Relaxed structures from a DFT study of vanadium on Mo's site beside an adatom of H in free-standing monolayer 2H-MoTe2

They can include metastable forms and reference structures, such as a clean host or a free molecule. Learned potentials proposed many of the starting structures, and made any amorphous part.

A slab (HMo35Te72V, charge -1, net moment 3 μB), relaxed in HSE06:
109
Lattice="21.0747 0 0 -10.5374 18.2512 0 0 0 20" pbc="T T F"
Te -1.742 5.137 7.542
Te 6.95 14.149 7.527
Te 5.174 17.179 7.488
Te 3.537 2.044 7.59
Te 7.037 2.029 7.593
Te 10.542 2.028 7.579
Te 14.062 2.002 7.597
Te 0.052 2.13 7.577
Te 1.78 5.123 7.586
Te 5.282 5.084 7.586
Te 8.794 5.074 7.584
Te 12.309 5.063 7.594
Te 15.823 5.058 7.584
Te -3.509 8.116 7.591
Te 0.007 8.135 7.58
Te 3.517 8.13 7.577
Te 7.032 8.115 7.582
Te 10.544 8.119 7.586
Te 14.057 8.108 7.58
Te -5.261 11.148 7.582
Te 5.246 11.134 7.572
Te -1.757 11.157 7.578
Te 1.741 11.153 7.576
Te 8.767 11.169 7.608
Te 12.303 11.156 7.59
Te -6.984 14.176 7.556
Te -3.506 14.194 7.59
Te -0.012 14.188 7.574
Te 3.488 14.176 7.607
Te 10.55 14.203 7.617
Te -8.748 17.231 7.611
Te -5.253 17.235 7.584
Te -1.756 17.232 7.578
Te 1.727 17.23 7.587
Te 17.623 2.009 7.662
Te 8.794 17.244 7.755
Mo 3.584 0.027 9.382
Mo 10.521 0.005 9.371
V 0.194 0.211 9.4
Mo 8.8 3.047 9.371
Mo 12.298 3.021 9.372
Mo 15.798 3.049 9.376
Mo 1.821 3.12 9.381
Mo 5.287 3.061 9.374
Mo -1.668 3.202 9.381
Mo -3.492 6.082 9.373
Mo -0.004 6.124 9.374
Mo 3.533 6.126 9.372
Mo 7.038 6.092 9.37
Mo 10.548 6.088 9.37
Mo 14.074 6.086 9.371
Mo -5.27 9.124 9.37
Mo -1.748 9.14 9.37
Mo 1.758 9.14 9.37
Mo 5.268 9.126 9.371
Mo 8.779 9.123 9.372
Mo 12.308 9.121 9.371
Mo 3.495 12.131 9.372
Mo -6.999 12.166 9.374
Mo -3.505 12.159 9.371
Mo -0.007 12.169 9.37
Mo 6.954 12.168 9.376
Mo 10.553 12.157 9.379
Mo 8.639 15 9.383
Mo -8.672 15.145 9.384
Mo -5.26 15.201 9.376
Mo -1.746 15.207 9.371
Mo 1.719 15.203 9.372
Mo 5.257 15.214 9.376
Mo 6.728 18.149 9.379
Mo -3.492 18.24 9.372
Mo 3.502 18.2 9.377
Te 8.792 17.235 10.84
Te 17.616 2.021 11.095
Te 12.308 5.064 11.147
Te 8.765 11.161 11.142
Te 3.483 14.173 11.139
Te 10.557 14.19 11.147
Te 3.545 2.049 11.168
Te 7.041 2.03 11.152
Te 10.541 2.028 11.164
Te 14.056 2.005 11.153
Te 0.055 2.153 11.2
Te -1.744 5.147 11.21
Te 1.783 5.133 11.165
Te 5.284 5.087 11.158
Te 8.794 5.075 11.156
Te 15.821 5.064 11.162
Te -3.509 8.119 11.15
Te 0.006 8.139 11.163
Te 3.517 8.132 11.164
Te 7.031 8.114 11.159
Te 10.544 8.117 11.155
Te 14.057 8.108 11.161
Te -5.257 11.145 11.161
Te 5.241 11.129 11.172
Te 12.308 11.15 11.159
Te -1.756 11.157 11.162
Te 1.74 11.153 11.165
Te 6.938 14.138 11.228
Te -6.975 14.169 11.2
Te -3.502 14.191 11.155
Te -0.013 14.187 11.168
Te -8.722 17.226 11.17
Te -5.242 17.234 11.169
Te -1.755 17.231 11.165
Te 1.721 17.228 11.159
Te 5.164 17.174 11.266
H 8.588 17.113 12.512

A slab (HMo35Te72V, charge -1, net moment 1 μB), relaxed in HSE06:
109
Lattice="21.0747 0 0 -10.5374 18.2512 0 0 0 20" pbc="T T F"
Te -1.763 5.127 8.138
Te 3.496 2.019 8.203
Te 7.018 2.029 8.18
Te 10.531 2.033 8.172
Te 14.048 2.027 8.182
Te 17.557 2.037 8.207
Te 1.741 5.066 8.183
Te 5.254 5.065 8.195
Te 8.775 5.075 8.174
Te 12.293 5.075 8.173
Te 15.812 5.087 8.185
Te -3.515 8.138 8.167
Te 0.001 8.121 8.187
Te 3.509 8.116 8.173
Te 7.022 8.116 8.175
Te 10.534 8.12 8.179
Te 14.047 8.124 8.173
Te -5.263 11.16 8.175
Te -1.753 11.165 8.168
Te 1.756 11.161 8.168
Te 5.268 11.156 8.178
Te 8.784 11.17 8.197
Te 12.293 11.164 8.189
Te -7.01 14.184 8.19
Te -3.511 14.201 8.181
Te -0.001 14.199 8.17
Te 3.515 14.199 8.188
Te 7.027 14.204 8.188
Te 10.548 14.217 8.229
Te -8.742 17.206 8.217
Te -5.263 17.24 8.201
Te -1.755 17.239 8.169
Te 1.746 17.238 8.168
Te 5.24 17.227 8.154
Te -0.038 1.981 8.315
Te 8.797 17.264 8.295
Mo 3.548 0.001 10.007
Mo 7.05 0.003 9.969
Mo 10.532 0.001 9.957
Mo 5.267 3.027 9.978
Mo 8.775 3.047 9.961
Mo 12.283 3.045 9.958
Mo 1.795 3.081 9.996
Mo 15.786 3.062 9.969
Mo -1.827 3.202 9.985
Mo -3.498 6.132 9.963
Mo -0.014 6.091 9.971
Mo 3.491 6.102 9.968
Mo 7.023 6.091 9.963
Mo 10.534 6.086 9.959
Mo 14.045 6.101 9.959
Mo -5.268 9.138 9.96
Mo -1.763 9.149 9.959
Mo 1.764 9.144 9.961
Mo 5.265 9.126 9.963
Mo 8.774 9.128 9.966
Mo 12.294 9.131 9.965
Mo -7.007 12.155 9.975
Mo -3.503 12.172 9.963
Mo 0.002 12.173 9.958
Mo 3.505 12.163 9.962
Mo 7.007 12.172 9.974
Mo 10.549 12.17 9.989
Mo -8.722 15.168 10.015
Mo -5.257 15.198 9.98
Mo -1.751 15.214 9.961
Mo 1.745 15.215 9.96
Mo 5.266 15.218 9.976
Mo 8.753 15.158 10.012
Mo 3.493 18.233 9.964
Mo 6.89 18.247 9.992
V -10.395 18.122 10.053
Te 10.534 2.032 11.743
Te 14.037 2.03 11.742
Te -0.041 2.063 11.708
Te 5.26 5.077 11.743
Te 8.779 5.075 11.746
Te 12.293 5.074 11.742
Te 15.807 5.095 11.741
Te 0 8.132 11.74
Te 10.535 8.112 11.747
Te 14.051 8.119 11.748
Te 0.001 14.197 11.748
Te 3.5 14.193 11.744
Te 1.738 17.238 11.75
Te 3.517 2.042 11.786
Te 7.034 2.032 11.757
Te 17.536 2.056 11.757
Te 1.746 5.096 11.772
Te -1.772 5.15 11.808
Te -3.515 8.142 11.753
Te 3.508 8.123 11.754
Te 7.019 8.113 11.751
Te -5.25 11.148 11.755
Te 5.256 11.148 11.753
Te 12.303 11.145 11.763
Te -1.749 11.164 11.751
Te 1.752 11.161 11.752
Te 8.774 11.153 11.755
Te -6.974 14.146 11.79
Te -3.492 14.192 11.755
Te 6.992 14.174 11.787
Te 10.546 14.188 11.784
Te -5.213 17.233 11.77
Te -1.741 17.237 11.754
Te 5.201 17.224 11.8
Te 8.662 17.207 11.768
H 10.649 17.783 11.782
Te -8.594 17.138 11.862

A slab (HMo35Te72V, charge -1, net moment 1 μB), relaxed in HSE06:
109
Lattice="21.0747 0 0 -10.5374 18.2512 0 0 0 20" pbc="T T F"
Te 1.761 5.124 8.137
Te 3.516 2.034 8.206
Te 7.025 2.023 8.182
Te 10.542 2.029 8.171
Te 14.055 2.025 8.179
Te 17.577 2.015 8.203
Te -1.743 5.062 8.182
Te 5.26 5.084 8.184
Te 8.779 5.072 8.172
Te 12.298 5.071 8.173
Te 15.819 5.061 8.194
Te -3.511 8.112 8.172
Te -0.003 8.118 8.186
Te 3.513 8.135 8.166
Te 7.026 8.12 8.173
Te 10.539 8.116 8.179
Te 14.05 8.112 8.174
Te -5.27 11.153 8.178
Te -1.758 11.158 8.167
Te 1.751 11.162 8.168
Te 5.26 11.157 8.174
Te 8.779 11.16 8.188
Te 12.288 11.166 8.197
Te -7.029 14.201 8.187
Te -3.518 14.196 8.187
Te -0.001 14.196 8.17
Te 3.509 14.198 8.181
Te 7.008 14.18 8.19
Te 10.525 14.214 8.229
Te -5.243 17.224 8.153
Te -1.748 17.235 8.167
Te 1.753 17.235 8.169
Te 5.261 17.236 8.201
Te 8.74 17.202 8.216
Te 0.036 1.977 8.314
Te -8.8 17.261 8.294
Mo 14.022 -0.001 9.969
Mo 8.79 3.041 9.957
Mo 12.297 3.043 9.96
Mo 15.805 3.024 9.977
Mo 5.286 3.059 9.967
Mo 19.278 3.077 9.995
Mo 1.825 3.198 9.984
Mo -3.493 6.098 9.967
Mo 0.012 6.088 9.969
Mo 3.496 6.129 9.962
Mo 7.028 6.097 9.958
Mo 10.538 6.083 9.958
Mo 14.049 6.087 9.962
Mo -5.267 9.122 9.962
Mo -1.766 9.14 9.96
Mo 1.761 9.146 9.958
Mo 5.266 9.134 9.959
Mo 8.779 9.128 9.965
Mo 12.298 9.124 9.966
Mo -7.009 12.169 9.974
Mo -3.508 12.159 9.962
Mo -0.004 12.17 9.957
Mo 3.501 12.168 9.962
Mo 7.005 12.151 9.974
Mo 10.524 12.166 9.988
Mo -5.27 15.214 9.976
Mo -1.747 15.212 9.959
Mo 1.748 15.21 9.961
Mo 5.255 15.195 9.98
Mo 8.72 15.165 10.015
Mo 12.319 15.155 10.011
Mo -6.892 18.244 9.991
Mo -3.495 18.228 9.963
Mo 0.003 18.248 9.956
Mo 6.988 18.249 10.007
V 10.392 18.119 10.052
Te 7.035 2.026 11.741
Te 10.539 2.028 11.742
Te 0.039 2.06 11.708
Te 5.266 5.092 11.74
Te 8.779 5.07 11.742
Te 12.294 5.071 11.745
Te 15.813 5.074 11.742
Te -0.002 8.128 11.739
Te 7.022 8.115 11.747
Te 10.538 8.108 11.746
Te 1.747 11.161 11.75
Te -3.502 14.19 11.743
Te -0.003 14.193 11.747
Te -1.741 17.234 11.749
Te 14.038 2.029 11.757
Te 17.556 2.039 11.785
Te 3.537 2.052 11.757
Te -1.748 5.092 11.771
Te 1.77 5.147 11.806
Te -3.51 8.119 11.753
Te 3.512 8.138 11.753
Te 14.053 8.11 11.751
Te -5.258 11.144 11.753
Te 5.248 11.144 11.755
Te 8.769 11.141 11.762
Te 12.299 11.149 11.754
Te -1.755 11.158 11.751
Te 6.972 14.142 11.789
Te -6.995 14.171 11.787
Te 3.49 14.188 11.755
Te 10.527 14.185 11.784
Te -8.667 17.205 11.766
Te -5.204 17.221 11.799
Te 1.738 17.233 11.754
Te 5.21 17.23 11.77
H 10.416 17.777 11.781
Te 8.59 17.133 11.863

A slab (HMo35Te72V, charge -2, net moment 2 μB), relaxed in HSE06:
109
Lattice="21.0747 0 0 -10.5374 18.2512 0 0 0 20" pbc="T T F"
Te 6.947 14.149 7.508
Te 5.192 17.195 7.511
Te 3.523 2.035 7.59
Te 7.034 2.026 7.581
Te 10.541 2.026 7.575
Te 14.061 2.003 7.607
Te 17.591 2.028 7.616
Te 0.02 2.106 7.58
Te -1.753 5.128 7.551
Te 1.765 5.107 7.571
Te 5.27 5.078 7.582
Te 8.787 5.074 7.582
Te 12.303 5.066 7.582
Te 15.817 5.071 7.582
Te -3.512 8.124 7.575
Te 0.001 8.128 7.577
Te 3.509 8.124 7.573
Te 7.026 8.116 7.573
Te 10.539 8.122 7.582
Te 14.053 8.114 7.582
Te -5.257 11.149 7.576
Te 5.242 11.133 7.567
Te -1.754 11.154 7.574
Te 1.742 11.151 7.565
Te 8.767 11.178 7.606
Te 12.3 11.163 7.578
Te -6.971 14.169 7.553
Te -3.495 14.187 7.575
Te -0.008 14.183 7.566
Te 3.489 14.182 7.603
Te 10.553 14.226 7.619
Te -8.692 17.214 7.573
Te -5.23 17.226 7.576
Te -1.747 17.227 7.574
Te 1.726 17.223 7.566
Te 8.805 17.249 7.745
Mo 3.605 0.008 9.371
V 0.258 0.131 9.384
Mo 8.791 3.041 9.363
Mo 12.287 3.035 9.365
Mo 1.808 3.122 9.37
Mo 5.286 3.05 9.365
Mo 15.814 3.059 9.371
Mo -1.741 3.18 9.373
Mo -3.506 6.113 9.367
Mo -0.001 6.116 9.367
Mo 3.515 6.117 9.363
Mo 7.029 6.095 9.362
Mo 10.547 6.089 9.363
Mo 14.058 6.086 9.365
Mo -5.262 9.129 9.364
Mo -1.756 9.137 9.364
Mo 1.754 9.143 9.363
Mo 5.265 9.123 9.363
Mo 8.771 9.125 9.365
Mo 12.3 9.134 9.365
Mo 3.49 12.13 9.363
Mo -7 12.157 9.367
Mo -3.5 12.163 9.364
Mo 0 12.166 9.362
Mo 6.947 12.174 9.368
Mo 10.56 12.168 9.37
Mo 8.619 15.003 9.372
Mo -8.65 15.163 9.374
Mo -5.236 15.186 9.367
Mo -1.743 15.196 9.363
Mo 1.714 15.208 9.364
Mo 5.267 15.207 9.366
Mo -3.479 18.24 9.364
Mo -0.003 18.247 9.363
Mo 3.478 18.18 9.368
Mo 6.771 18.218 9.373
Te 8.803 17.248 10.822
Te 3.53 2.039 11.147
Te 7.036 2.026 11.146
Te 14.054 2.004 11.13
Te 17.586 2.038 11.129
Te 5.272 5.08 11.144
Te 8.787 5.074 11.143
Te 12.302 5.067 11.147
Te 10.539 8.121 11.145
Te 14.053 8.114 11.147
Te 8.764 11.171 11.129
Te 3.485 14.179 11.125
Te 10.558 14.215 11.126
Te 10.539 2.025 11.152
Te 0.029 2.126 11.174
Te -1.753 5.136 11.187
Te 1.769 5.114 11.162
Te 15.815 5.078 11.154
Te -3.511 8.127 11.155
Te 0.002 8.132 11.151
Te 3.509 8.124 11.152
Te 7.025 8.115 11.153
Te -5.255 11.148 11.154
Te 5.237 11.129 11.162
Te -1.753 11.154 11.152
Te 1.741 11.151 11.16
Te 12.304 11.158 11.156
Te 6.935 14.14 11.228
Te -6.964 14.164 11.186
Te -3.491 14.185 11.154
Te -0.009 14.182 11.16
Te -8.672 17.21 11.183
Te -5.222 17.225 11.158
Te -1.747 17.226 11.153
Te 1.72 17.221 11.163
Te 5.179 17.189 11.225
H 8.573 17.116 12.492

A slab (HMo35Te72V, charge -2, net moment 2 μB), relaxed in HSE06:
109
Lattice="21.0747 0 0 -10.5374 18.2512 0 0 0 20" pbc="T T F"
Te -0.01 2.147 7.546
Te -8.625 17.144 7.455
Te 3.5 2.006 7.609
Te 7.037 2.019 7.59
Te 10.544 2.023 7.614
Te -1.774 5.138 7.584
Te 1.757 5.133 7.566
Te 5.262 5.078 7.595
Te 8.783 5.072 7.617
Te 12.299 5.065 7.631
Te 15.809 5.065 7.639
Te -3.52 8.129 7.623
Te -0.002 8.139 7.612
Te 3.514 8.136 7.608
Te 7.026 8.122 7.616
Te 10.536 8.118 7.626
Te 14.048 8.116 7.637
Te -5.263 11.149 7.617
Te -1.752 11.157 7.62
Te 1.756 11.164 7.614
Te 5.263 11.162 7.621
Te 12.287 11.161 7.637
Te -7.005 14.166 7.631
Te -3.489 14.174 7.605
Te 0.01 14.186 7.614
Te -5.185 17.199 7.55
Te -1.731 17.22 7.606
Te 1.746 17.223 7.624
Te 5.228 17.213 7.632
Te 14.053 2.006 7.66
Te 17.557 1.989 7.694
Te 8.776 11.174 7.659
Te 3.518 14.196 7.663
Te 7.021 14.217 7.667
Te 10.501 14.215 7.658
Te 8.837 17.323 7.915
V 0.45 0.123 9.231
Mo 1.758 3.141 9.347
Mo -6.913 18.163 9.342
Mo 5.282 3.04 9.363
Mo 8.781 3.032 9.39
Mo 12.278 3.035 9.416
Mo 15.792 3.058 9.438
Mo -1.779 3.18 9.398
Mo -3.512 6.118 9.414
Mo 0.002 6.115 9.388
Mo 3.505 6.109 9.382
Mo 7.015 6.088 9.39
Mo 10.538 6.087 9.407
Mo 14.051 6.088 9.417
Mo -5.265 9.14 9.415
Mo -1.758 9.139 9.406
Mo 1.756 9.145 9.399
Mo 5.268 9.134 9.403
Mo 8.777 9.119 9.415
Mo 12.286 9.129 9.417
Mo -7.003 12.141 9.416
Mo 3.502 12.146 9.42
Mo -3.508 12.162 9.406
Mo 0.004 12.169 9.408
Mo 6.983 12.165 9.432
Mo 10.551 12.179 9.436
Mo -5.219 15.211 9.385
Mo -1.743 15.19 9.398
Mo 1.73 15.204 9.422
Mo 12.305 15.18 9.396
Mo -3.487 18.234 9.378
Mo -0.003 18.245 9.404
Mo 3.47 18.204 9.439
Mo 8.744 15.109 9.514
Mo 5.255 15.215 9.463
Mo 6.81 18.211 9.521
Te 0.002 2.042 11.114
Te 3.49 1.999 11.089
Te 7.012 2.02 11.162
Te 10.519 2.024 11.191
Te 14.033 2.019 11.202
Te 17.577 2.072 11.21
Te -1.745 5.131 11.217
Te 1.757 5.089 11.179
Te 5.253 5.055 11.16
Te 8.768 5.063 11.173
Te 12.289 5.069 11.195
Te 15.81 5.089 11.208
Te -3.51 8.131 11.202
Te 0.005 8.124 11.182
Te 3.508 8.112 11.18
Te 7.016 8.101 11.188
Te 10.532 8.108 11.199
Te 14.05 8.117 11.197
Te 1.745 11.147 11.203
Te 5.248 11.131 11.214
Te 12.305 11.15 11.209
Te -5.255 11.156 11.209
Te -1.753 11.156 11.194
Te 8.775 11.151 11.197
Te -6.996 14.199 11.169
Te -3.5 14.189 11.188
Te -0.013 14.184 11.204
Te 3.48 14.172 11.207
Te 10.586 14.195 11.239
Te -8.704 17.238 11.171
Te -5.222 17.224 11.186
Te -1.758 17.227 11.18
Te 1.706 17.223 11.217
Te 6.973 14.139 11.266
Te 5.134 17.199 11.315
Te 8.68 17.213 11.278
H 7.717 16.601 12.545

A slab (HMo35Te72V, charge +2), relaxed in r2SCAN+rVV10:
109
Lattice="21.2375 0 0 -10.6187 18.3922 0 0 0 20" pbc="T T F"
Te 3.536 2.048 8.184
Te 7.082 2.047 8.172
Te 10.626 2.046 8.18
Te 14.159 2.042 8.21
Te -1.769 5.113 8.186
Te 1.771 5.119 8.16
Te 5.31 5.109 8.18
Te 8.849 5.11 8.179
Te 12.391 5.108 8.187
Te 15.932 5.104 8.207
Te -3.539 8.174 8.181
Te 0.005 8.168 8.189
Te 3.543 8.173 8.179
Te 7.084 8.178 8.171
Te 10.62 8.172 8.174
Te 14.157 8.173 8.178
Te -5.305 11.234 8.169
Te -1.768 11.24 8.176
Te 1.775 11.243 8.172
Te 5.316 11.241 8.188
Te 8.844 11.239 8.186
Te 12.389 11.241 8.185
Te -7.082 14.305 8.183
Te -3.54 14.307 8.179
Te 0.008 14.304 8.179
Te 3.543 14.305 8.198
Te 7.089 14.317 8.217
Te 10.615 14.301 8.191
Te -8.867 17.387 8.24
Te -5.3 17.366 8.153
Te -1.772 17.374 8.183
Te 1.773 17.375 8.196
Te 0.001 2.021 8.263
Te 17.699 2.036 8.27
Te 5.323 17.375 8.268
Te 8.863 17.394 8.279
Mo 3.607 0 9.983
Mo 7.06 0.006 9.973
Mo 10.613 0.006 9.983
Mo 14.134 0.007 10.022
Mo -1.775 3.119 10.025
Mo 1.806 3.128 9.995
Mo 5.313 3.058 9.975
Mo 8.852 3.059 9.975
Mo 12.382 3.069 9.994
Mo 15.905 3.073 10.025
Mo -3.527 6.145 9.993
Mo 0.012 6.111 9.986
Mo 3.531 6.123 9.977
Mo 7.077 6.142 9.973
Mo 10.617 6.132 9.977
Mo 14.157 6.14 9.986
Mo -5.311 9.197 9.976
Mo -1.771 9.198 9.976
Mo 1.777 9.207 9.974
Mo 5.316 9.189 9.977
Mo 8.854 9.19 9.977
Mo 12.386 9.193 9.975
Mo -7.06 12.255 9.976
Mo -3.544 12.26 9.972
Mo 0.005 12.257 9.975
Mo 3.538 12.252 9.984
Mo 7.081 12.26 9.996
Mo 10.613 12.255 9.986
Mo -5.311 15.343 9.975
Mo -1.763 15.322 9.974
Mo 1.765 15.328 9.99
Mo 5.301 15.301 10.023
Mo 8.875 15.304 10.026
Mo 12.384 15.295 9.993
V 10.619 18.372 10.024
Mo 17.695 0 10.119
Te 0.03 2.038 11.769
Te 3.554 2.048 11.783
Te 7.082 2.045 11.775
Te 10.608 2.046 11.786
Te 14.127 2.057 11.819
Te 17.699 2.182 11.835
Te 1.781 5.133 11.81
Te 5.314 5.11 11.769
Te 8.845 5.11 11.769
Te 12.381 5.121 11.782
Te 15.919 5.148 11.795
Te -1.756 5.157 11.815
Te -3.539 8.193 11.782
Te 0.007 8.18 11.767
Te 3.542 8.173 11.771
Te 7.083 8.174 11.779
Te 10.621 8.172 11.777
Te 14.155 8.185 11.778
Te -5.301 11.237 11.779
Te -1.771 11.242 11.771
Te 1.766 11.235 11.782
Te 5.308 11.226 11.782
Te 8.851 11.223 11.784
Te 12.399 11.233 11.771
Te -7.065 14.296 11.779
Te -3.539 14.304 11.767
Te -0.008 14.296 11.78
Te 3.511 14.272 11.799
Te 7.087 14.284 11.814
Te 10.647 14.266 11.811
Te 5.184 17.299 11.834
Te 9.011 17.318 11.829
Te -8.818 17.377 11.759
Te -5.288 17.363 11.798
Te -1.783 17.371 11.767
Te 1.727 17.364 11.799
H 7.116 18.333 11.847

A slab (HMo35Te72V, charge +2, net moment 2 μB), relaxed in rev-vdW-DF2:
109
Lattice="21.2289 0 0 -10.6145 18.3848 0 0 0 20" pbc="T T F"
Te 7.079 2.045 8.149
Te 1.77 5.11 8.148
Te 5.309 5.111 8.15
Te 3.542 8.173 8.149
Te 7.078 8.174 8.143
Te -1.767 11.236 8.146
Te 1.771 11.236 8.145
Te -7.077 14.3 8.147
Te -5.304 17.365 8.137
Te -1.767 17.368 8.15
Te -0.001 2.024 8.218
Te 10.621 2.047 8.158
Te 14.158 2.04 8.19
Te 17.692 2.031 8.248
Te 3.538 2.051 8.151
Te -1.767 5.106 8.165
Te 8.848 5.11 8.151
Te 12.385 5.104 8.161
Te 15.922 5.103 8.18
Te -3.538 8.167 8.157
Te 0.002 8.17 8.155
Te 10.614 8.172 8.152
Te 14.152 8.169 8.151
Te -5.308 11.234 8.15
Te 5.313 11.239 8.162
Te 8.841 11.24 8.166
Te 12.382 11.236 8.155
Te -3.54 14.302 8.153
Te 0.005 14.302 8.156
Te 3.545 14.301 8.177
Te 7.075 14.308 8.181
Te 10.607 14.302 8.169
Te -8.867 17.378 8.214
Te 1.772 17.367 8.171
Te 5.318 17.368 8.244
Te 8.855 17.386 8.276
V 0.02 0.018 10.013
Mo 3.585 0.016 9.971
Mo 7.073 -0.001 9.961
Mo 10.608 0.006 9.973
Mo 14.124 0.004 10.015
Mo -1.764 3.105 10.015
Mo 1.798 3.092 9.983
Mo 5.31 3.066 9.963
Mo 8.846 3.065 9.965
Mo 12.38 3.067 9.986
Mo 15.904 3.079 10.018
Mo -3.53 6.135 9.984
Mo 0.007 6.126 9.973
Mo 3.537 6.13 9.964
Mo 7.077 6.137 9.962
Mo 10.616 6.13 9.967
Mo 14.145 6.137 9.977
Mo -1.77 9.198 9.964
Mo 1.774 9.199 9.962
Mo 5.315 9.188 9.965
Mo 8.841 9.187 9.967
Mo 12.386 9.192 9.965
Mo 15.918 9.191 9.966
Mo 3.531 12.245 9.974
Mo -7.073 12.261 9.966
Mo -3.536 12.254 9.961
Mo 0.003 12.253 9.964
Mo 7.073 12.263 9.987
Mo 10.619 12.255 9.976
Mo -5.315 15.331 9.964
Mo -1.767 15.326 9.963
Mo 1.765 15.322 9.982
Mo 5.307 15.297 10.017
Mo 8.845 15.273 10.018
Mo 12.396 15.283 9.983
Mo 17.67 0.001 10.117
Te 0.031 2.042 11.793
Te 7.078 2.044 11.776
Te 10.601 2.048 11.789
Te 3.557 2.052 11.792
Te 14.126 2.057 11.824
Te 17.694 2.185 11.845
Te 1.781 5.124 11.797
Te 5.312 5.112 11.774
Te 8.842 5.111 11.776
Te 12.374 5.118 11.791
Te 15.909 5.15 11.805
Te -1.752 5.154 11.816
Te -3.537 8.188 11.785
Te 0.005 8.182 11.775
Te 3.541 8.173 11.776
Te 7.077 8.168 11.784
Te 10.614 8.171 11.779
Te 14.15 8.182 11.786
Te -5.304 11.236 11.777
Te -1.769 11.238 11.779
Te 1.761 11.227 11.785
Te 5.303 11.221 11.787
Te 8.848 11.222 11.785
Te 12.393 11.228 11.782
Te -7.059 14.292 11.795
Te -3.539 14.3 11.771
Te -0.012 14.292 11.783
Te 3.509 14.264 11.804
Te 7.075 14.272 11.836
Te 10.642 14.265 11.816
Te 5.167 17.287 11.85
Te 9.01 17.31 11.816
Te -8.816 17.369 11.765
Te -5.292 17.363 11.792
Te -1.78 17.364 11.78
Te 1.721 17.356 11.808
H 7.091 18.315 11.863

A slab (HMo35Te72V, charge +1, net moment 1 μB), relaxed in rev-vdW-DF2:
109
Lattice="21.2289 0 0 -10.6145 18.3848 0 0 0 20" pbc="T T F"
Te 3.535 2.041 8.195
Te 7.075 2.043 8.174
Te 10.613 2.044 8.163
Te 14.156 2.044 8.175
Te 17.697 2.04 8.199
Te -1.769 5.106 8.172
Te 1.77 5.102 8.18
Te 5.306 5.102 8.18
Te 8.845 5.108 8.165
Te 12.384 5.107 8.165
Te 15.923 5.103 8.176
Te -3.538 8.169 8.166
Te 0.001 8.163 8.178
Te 3.541 8.171 8.164
Te 7.078 8.17 8.164
Te 10.614 8.17 8.165
Te 14.151 8.172 8.163
Te -5.308 11.234 8.166
Te -1.769 11.236 8.163
Te 1.772 11.234 8.164
Te 5.309 11.233 8.164
Te 8.849 11.239 8.179
Te 12.382 11.236 8.175
Te -7.083 14.303 8.186
Te -3.541 14.301 8.173
Te 0 14.298 8.163
Te 3.545 14.303 8.177
Te 7.083 14.302 8.183
Te 10.615 14.302 8.193
Te -5.313 17.367 8.184
Te -1.77 17.365 8.167
Te 1.772 17.365 8.167
Te 5.309 17.364 8.173
Te -0.001 2.011 8.282
Te -8.876 17.382 8.273
Te 8.873 17.381 8.279
Mo 3.572 0.013 10.024
Mo 7.084 0 9.986
Mo 10.616 0.002 9.976
Mo 17.637 0.004 10.022
Mo 1.806 3.096 10.023
Mo 5.312 3.058 9.997
Mo 8.849 3.066 9.979
Mo 12.378 3.063 9.978
Mo 15.919 3.064 9.996
Mo 19.428 3.111 10.022
Mo -3.535 6.132 9.986
Mo -0.004 6.117 9.994
Mo 3.537 6.14 9.986
Mo 7.079 6.132 9.979
Mo 10.615 6.128 9.976
Mo 14.151 6.134 9.978
Mo -1.773 9.197 9.978
Mo 1.775 9.194 9.978
Mo 5.31 9.19 9.977
Mo 8.845 9.188 9.979
Mo 12.382 9.188 9.979
Mo 15.921 9.189 9.976
Mo -7.071 12.248 9.986
Mo -3.538 12.253 9.978
Mo 0.002 12.255 9.975
Mo 3.54 12.252 9.978
Mo 7.065 12.25 9.986
Mo 10.621 12.255 9.997
Mo -5.303 15.32 9.994
Mo -1.765 15.321 9.978
Mo 1.763 15.321 9.978
Mo 5.312 15.329 9.993
Mo 8.842 15.277 10.023
Mo 12.385 15.285 10.024
Mo 3.537 18.382 9.986
V -10.609 18.38 10.095
H -0.006 0.007 11.807
Te 7.092 2.044 11.799
Te 10.614 2.043 11.791
Te 14.139 2.045 11.796
Te 3.563 2.057 11.836
Te 17.669 2.056 11.829
Te -0.001 2.164 11.818
Te -1.783 5.149 11.828
Te 1.783 5.146 11.821
Te 5.315 5.116 11.793
Te 8.848 5.109 11.79
Te 12.382 5.108 11.788
Te 15.914 5.117 11.795
Te -3.541 8.18 11.792
Te 0 8.18 11.788
Te 3.543 8.182 11.795
Te 7.078 8.171 11.792
Te 10.614 8.167 11.79
Te 14.152 8.172 11.791
Te -5.3 11.226 11.793
Te -1.766 11.237 11.79
Te 1.769 11.236 11.789
Te 5.3 11.226 11.795
Te 8.841 11.224 11.794
Te 12.39 11.221 11.798
Te -7.052 14.269 11.816
Te -3.526 14.292 11.793
Te 0 14.295 11.79
Te 3.53 14.294 11.789
Te 7.052 14.269 11.818
Te 10.615 14.269 11.837
Te -8.748 17.307 11.825
Te 8.742 17.305 11.819
Te -5.268 17.357 11.818
Te -1.758 17.361 11.792
Te 1.761 17.361 11.791
Te 5.264 17.355 11.827
